Relaxed structures: Pm-3m BaSnO3(100) on P4/nmm NdSF(001)

1 cell of BaSnO3(100) on 1 of NdSF(001), with [001] along [100]; the film is strained by −4.6% and −4.6% in the plane and +3.5% along its normal. The learned potential PET-MAD placed the film on the substrate, for up to three pairs of terminations. DFT then relaxed up to 6 Å on each side of the interface, with the rest of the substrate held and the rest of the film rigid, and the same atoms of each slab alone.

The interface (5 Ba, 6 F, 6 Nd, 15 O, 6 S and 5 Sn atoms), relaxed in r2SCAN+rVV10:
43
Lattice="3.932 0 0 0 3.932 0 0 0 53.76" pbc="T T F"
S 1.971 3.931 6.541
Nd 0.006 1.96 7.494
F 1.969 1.962 9.152
F 0.007 3.928 9.153
Nd 1.966 3.93 10.793
S 0 1.966 11.69
S 1.966 0 13.742
Nd 0 1.966 14.593
F 0 0 16.166
F 1.966 1.966 16.166
Nd 1.966 0 17.738
S 0 1.966 18.589
S 1.966 0 20.641
Nd 0 1.966 21.5
F 1.965 1.972 23.056
F 0 3.921 23.078
Nd 1.966 0.053 24.665
S 3.932 1.967 25.395
O 1.965 0.559 27.252
Sn 3.931 0.823 27.829
O 3.931 2.776 28.255
O 3.931 0.823 29.995
Ba 1.965 2.8 30.041
O 1.965 0.828 32.105
Sn 3.931 0.829 32.142
O 3.931 2.795 32.192
O 3.931 0.83 34.274
Ba 1.965 2.796 34.274
O 1.965 0.83 36.407
Sn 3.931 0.83 36.407
O 3.931 2.796 36.407
O 3.931 0.83 38.541
Ba 1.965 2.796 38.541
O 1.965 0.83 40.674
Sn 3.931 0.83 40.674
O 3.931 2.796 40.674
O 3.93 0.83 42.801
Ba 1.963 2.794 42.784
O 1.964 0.829 44.925
Sn 3.93 0.828 44.941
O 3.931 2.794 44.925
O 3.929 0.828 47.038
Ba 1.965 2.794 46.984

The strained slab of Pm-3m BaSnO3(100) alone (5 Ba, 15 O and 5 Sn atoms), relaxed in r2SCAN+rVV10:
25
Lattice="3.932 0 0 0 3.932 0 0 0 33.6" pbc="T T F"
O 1.962 0.827 7.225
O 3.928 2.793 7.228
Sn 3.928 0.827 7.294
Ba 1.961 2.793 9.324
O 3.928 0.828 9.366
O 1.962 0.828 11.484
Sn 3.928 0.828 11.495
O 3.928 2.794 11.485
O 3.928 0.828 13.615
Ba 1.962 2.794 13.615
O 1.962 0.828 15.749
Sn 3.928 0.828 15.749
O 3.928 2.794 15.749
O 3.928 0.828 17.882
Ba 1.962 2.794 17.882
O 1.962 0.828 20.015
Sn 3.928 0.828 20.015
O 3.928 2.794 20.015
O 3.927 0.828 22.142
Ba 1.96 2.792 22.126
O 1.961 0.827 24.267
Sn 3.927 0.826 24.283
O 3.928 2.792 24.267
Ba 1.962 2.793 26.326
O 3.926 0.826 26.38

The interface (5 Ba, 6 F, 6 Nd, 15 O, 6 S and 5 Sn atoms), relaxed in r2SCAN+rVV10:
43
Lattice="3.932 0 0 0 3.932 0 0 0 56" pbc="T T F"
S 1.971 3.931 7.251
Nd 0.006 1.96 8.205
F 1.969 1.962 9.862
F 0.007 3.928 9.864
Nd 1.966 3.93 11.503
S 0 1.966 12.401
S 1.966 0 14.453
Nd 0 1.966 15.304
F 0 0 16.876
F 1.966 1.966 16.876
Nd 1.966 0 18.448
S 0 1.966 19.299
S 1.966 0 21.351
Nd 0 1.966 22.215
F 0 0.001 23.794
F 1.966 1.967 23.794
Nd 1.967 0.001 25.383
S 0.001 1.967 26.249
O 1.969 0.009 29.407
Ba 0.003 1.975 29.502
Sn 1.969 0.009 31.525
O 0.003 0.009 31.555
O 1.969 1.975 31.555
O 1.969 0.009 33.67
Ba 0.003 1.975 33.681
O 0.003 0.009 35.798
Sn 1.969 0.009 35.798
O 1.969 1.975 35.798
O 1.969 0.009 37.931
Ba 0.003 1.975 37.931
O 0.003 0.009 40.064
Sn 1.969 0.009 40.064
O 1.969 1.975 40.064
O 1.969 0.009 42.198
Ba 0.003 1.975 42.198
O 0.003 0.009 44.325
Sn 1.969 0.008 44.318
O 1.97 1.974 44.325
O 1.969 0.008 46.444
Ba 0.002 1.973 46.496
Sn 1.968 0.007 48.525
O 0.003 0.007 48.593
O 1.97 1.973 48.586

The strained slab of Pm-3m BaSnO3(100) alone (5 Ba, 15 O and 5 Sn atoms), relaxed in r2SCAN+rVV10:
25
Lattice="3.932 0 0 0 3.932 0 0 0 33.6" pbc="T T F"
O 1.97 0.011 7.221
Ba 0.005 1.978 7.282
O 0.005 0.011 9.336
Sn 1.971 0.011 9.314
O 1.971 1.977 9.336
O 1.971 0.012 11.458
Ba 0.005 1.978 11.468
O 0.005 0.012 13.584
Sn 1.971 0.012 13.584
O 1.971 1.978 13.584
O 1.971 0.012 15.718
Ba 0.005 1.978 15.718
O 0.005 0.012 17.851
Sn 1.971 0.012 17.851
O 1.971 1.978 17.851
O 1.971 0.012 19.984
Ba 0.005 1.978 19.984
O 0.006 0.013 22.112
Sn 1.971 0.011 22.105
O 1.972 1.977 22.112
O 1.971 0.011 24.231
Ba 0.004 1.976 24.282
Sn 1.971 0.01 26.312
O 0.005 0.01 26.38
O 1.972 1.976 26.373
